Relaxed structures from a DFT study of CH2OH adsorbed on Hf/N-terminated HfN(100)

They can include metastable forms and reference structures, such as a clean host or a free molecule. Learned potentials proposed many of the starting structures, and made any amorphous part.

A slab (CH3Hf40N40O), relaxed in rev-vdW-DF2 with the first 40 atoms held:
85
Lattice="10.1277 0 0 0 10.1277 0 0 0 22.5" pbc="T T F"
N 0.01 0 6
Hf 5.074 0 6
N 3.048 1.013 6
Hf 8.112 1.013 6
Hf 1.023 2.026 6
N 6.087 2.026 6
Hf 4.061 3.038 6
N 9.125 3.038 6
N 2.035 4.051 6
Hf 7.099 4.051 6
Hf 0.01 5.064 6
N 5.074 5.064 6
Hf 3.048 6.077 6
N 8.112 6.077 6
N 1.023 7.089 6
Hf 6.087 7.089 6
N 4.061 8.102 6
Hf 9.125 8.102 6
Hf 2.035 9.115 6
N 7.099 9.115 6
Hf 0.01 0 8.265
N 5.074 0 8.265
Hf 3.048 1.013 8.265
N 8.112 1.013 8.265
N 1.023 2.026 8.265
Hf 6.087 2.026 8.265
N 4.061 3.038 8.265
Hf 9.125 3.038 8.265
Hf 2.035 4.051 8.265
N 7.099 4.051 8.265
N 0.01 5.064 8.265
Hf 5.074 5.064 8.265
N 3.048 6.077 8.265
Hf 8.112 6.077 8.265
Hf 1.023 7.089 8.265
N 6.087 7.089 8.265
Hf 4.061 8.102 8.265
N 9.125 8.102 8.265
N 2.035 9.115 8.265
Hf 7.099 9.115 8.265
Hf 5.048 0.004 10.518
Hf 8.114 1.018 10.526
Hf 1.042 2.018 10.536
Hf 4.048 3.024 10.535
Hf 7.097 4.058 10.53
Hf 0.01 5.056 10.528
Hf 3.057 6.085 10.538
Hf 6.075 7.094 10.534
Hf 9.125 8.098 10.524
Hf 2.053 9.131 10.518
N 3.05 1.01 10.573
N 6.082 2.022 10.556
N 9.129 3.037 10.553
N 2.037 4.053 10.563
N 5.071 5.061 10.56
N 8.11 6.078 10.551
N 1.027 7.096 10.557
N 4.059 8.106 10.58
N 7.091 9.121 10.556
N 0.016 10.124 10.557
Hf 10.126 0.001 12.704
Hf 6.098 2.034 12.705
Hf 9.124 3.039 12.71
Hf 2.033 4.054 12.722
Hf 5.074 5.067 12.717
Hf 8.11 6.078 12.711
Hf 1.011 7.084 12.704
Hf 7.107 9.115 12.701
N 5.107 0.01 12.752
Hf 4.059 8.111 12.813
N 9.126 8.102 12.85
N 2 9.104 12.752
Hf 3.056 1.001 12.893
N 8.11 1.015 12.852
N 1.022 2.019 12.86
N 4.068 3.035 12.86
N 7.098 4.056 12.855
N 0.008 5.061 12.853
N 3.041 6.083 12.866
N 6.085 7.101 12.859
O 3.866 8.881 14.953
C 3.311 0.155 15.101
H 2.356 0.043 15.647
H 4.016 0.676 15.774
H 3.758 8.374 15.775
